Relaxed structures: P63/mmc Tm(10-10) on C2/c PrNbO4(010)

3 cells of Tm(10-10) on 2 of PrNbO4(010), with [0001] along [101]; the film is strained by +2.2% and −4.8% in the plane and +0.8% along its normal. The learned potential PET-MAD placed the film on the substrate, for up to three pairs of terminations. DFT then relaxed up to 6 Å on each side of the interface, with the rest of the substrate held and the rest of the film rigid, and the same atoms of each slab alone.

The interface (Nb16O64Pr16Tm24), relaxed in r2SCAN+rVV10:
120
Lattice="0.3667 5.4778 0 -10.38 0 0 0 0 48" pbc="T T F"
O -10.059 1.069 6.703
O -4.869 1.069 6.703
O -7.74 4.428 6.703
O -2.55 4.428 6.703
Pr -6.308 2.744 7.578
Pr -1.117 2.744 7.578
Nb -9.085 0.007 7.82
Nb -3.895 0.007 7.82
O -7.855 1.27 8.626
O -2.665 1.27 8.626
O -9.94 4.215 8.626
O -4.75 4.215 8.626
O -5.338 1.328 9.424
O -0.148 1.328 9.424
O -7.267 4.154 9.424
O -2.077 4.154 9.424
Nb -6.487 0.003 10.206
Nb -1.297 0.003 10.206
Pr -8.897 2.743 10.518
Pr -3.707 2.743 10.518
O -7.672 0.819 11.373
O -2.482 0.819 11.373
O -4.941 4.66 11.375
O 0.249 4.66 11.375
O -5.109 1.91 12.421
O 0.081 1.91 12.421
O -7.499 3.567 12.421
O -2.309 3.567 12.421
Pr -9.083 0 13.308
Pr -3.893 0 13.308
Nb -6.304 2.739 13.567
Nb -1.114 2.739 13.567
O -7.412 1.425 14.402
O -2.222 1.425 14.402
O -5.196 4.053 14.402
O -0.006 4.053 14.402
O -10.007 1.425 15.149
O -4.817 1.425 15.149
O -7.791 4.053 15.149
O -2.601 4.053 15.149
Nb -8.899 2.739 15.984
Nb -3.709 2.739 15.984
Pr -6.488 0 16.243
Pr -1.298 0 16.243
O -7.704 1.91 17.13
O -2.514 1.91 17.13
O -10.094 3.567 17.13
O -4.904 3.567 17.13
O -10.277 0.829 18.11
O -5.087 0.829 18.11
O -7.521 4.649 18.11
O -2.331 4.649 18.11
Pr -6.304 2.739 18.997
Pr -1.114 2.739 18.997
Nb -9.083 0 19.256
Nb -3.893 0 19.256
O -7.975 1.314 20.091
O -2.785 1.314 20.091
O -9.824 4.164 20.091
O -4.634 4.164 20.091
O -5.38 1.314 20.838
O -0.19 1.314 20.838
O -7.229 4.164 20.838
O -2.039 4.164 20.838
Nb -6.488 0 21.673
Nb -1.298 0 21.673
Pr -8.899 2.739 21.932
Pr -3.709 2.739 21.932
O -7.682 0.829 22.819
O -2.492 0.829 22.819
O -4.926 4.649 22.819
O 0.264 4.649 22.819
O -5.123 1.93 23.834
O 0.064 1.881 23.786
O -7.488 3.548 23.835
O -2.294 3.596 23.787
Pr -3.894 0.017 24.686
Pr -8.717 5.461 24.686
Nb -1.115 2.738 24.927
Nb -6.305 2.738 25.008
O -2.328 1.525 25.774
O 0.094 3.956 25.773
O -7.502 1.473 25.854
O -5.113 4.007 25.853
O -10.08 1.32 26.516
O -2.535 4.162 26.519
O -4.933 1.402 26.551
O -7.681 4.08 26.553
Nb -8.894 2.688 27.193
Nb -3.72 2.792 27.194
Pr -6.49 0.001 27.68
Pr -1.3 0.001 27.703
O -2.499 1.95 28.369
O -10.112 3.532 28.368
O -7.806 2.051 28.673
O -4.811 3.426 28.675
Tm -6.312 2.741 30.175
Tm -2.906 2.672 30.319
Tm -9.723 2.811 30.32
Tm -8.196 0.027 31.532
Tm -4.431 5.454 31.537
Tm -1.307 0.002 31.643
Tm -4.594 2.725 33.372
Tm -1.125 2.741 33.427
Tm -8.035 2.756 33.37
Tm -6.498 0.002 34.544
Tm -9.942 0.005 34.551
Tm -2.687 5.476 34.552
Tm -9.775 2.741 36.525
Tm -6.315 2.741 36.525
Tm -2.855 2.741 36.525
Tm -8.227 0.002 37.689
Tm -4.767 0.002 37.689
Tm -1.307 0.002 37.689
Tm -8.05 2.738 39.631
Tm -4.59 2.738 39.631
Tm -1.13 2.738 39.631
Tm -9.963 0.002 40.845
Tm -6.503 0.002 40.845
Tm -3.043 0.002 40.845

The strained slab of P63/mmc Tm(10-10) alone (Tm24), relaxed in r2SCAN+rVV10:
24
Lattice="0.3667 5.4778 0 -10.38 0 0 0 0 24" pbc="T T F"
Tm -9.778 2.744 6.939
Tm -6.319 2.744 6.939
Tm -2.859 2.745 6.939
Tm -8.232 0.005 8.098
Tm -4.772 0.006 8.097
Tm -1.312 0.006 8.097
Tm -8.048 2.744 9.888
Tm -4.588 2.745 9.888
Tm -1.128 2.744 9.888
Tm -9.962 0.005 11.066
Tm -6.501 0.006 11.066
Tm -3.042 0.006 11.066
Tm -9.775 2.744 13.069
Tm -6.315 2.744 13.069
Tm -2.855 2.744 13.069
Tm -8.227 0.006 14.233
Tm -4.767 0.006 14.233
Tm -1.307 0.006 14.233
Tm -8.05 2.742 16.175
Tm -4.59 2.742 16.175
Tm -1.13 2.742 16.175
Tm -9.963 0.006 17.389
Tm -6.503 0.006 17.389
Tm -3.043 0.006 17.389
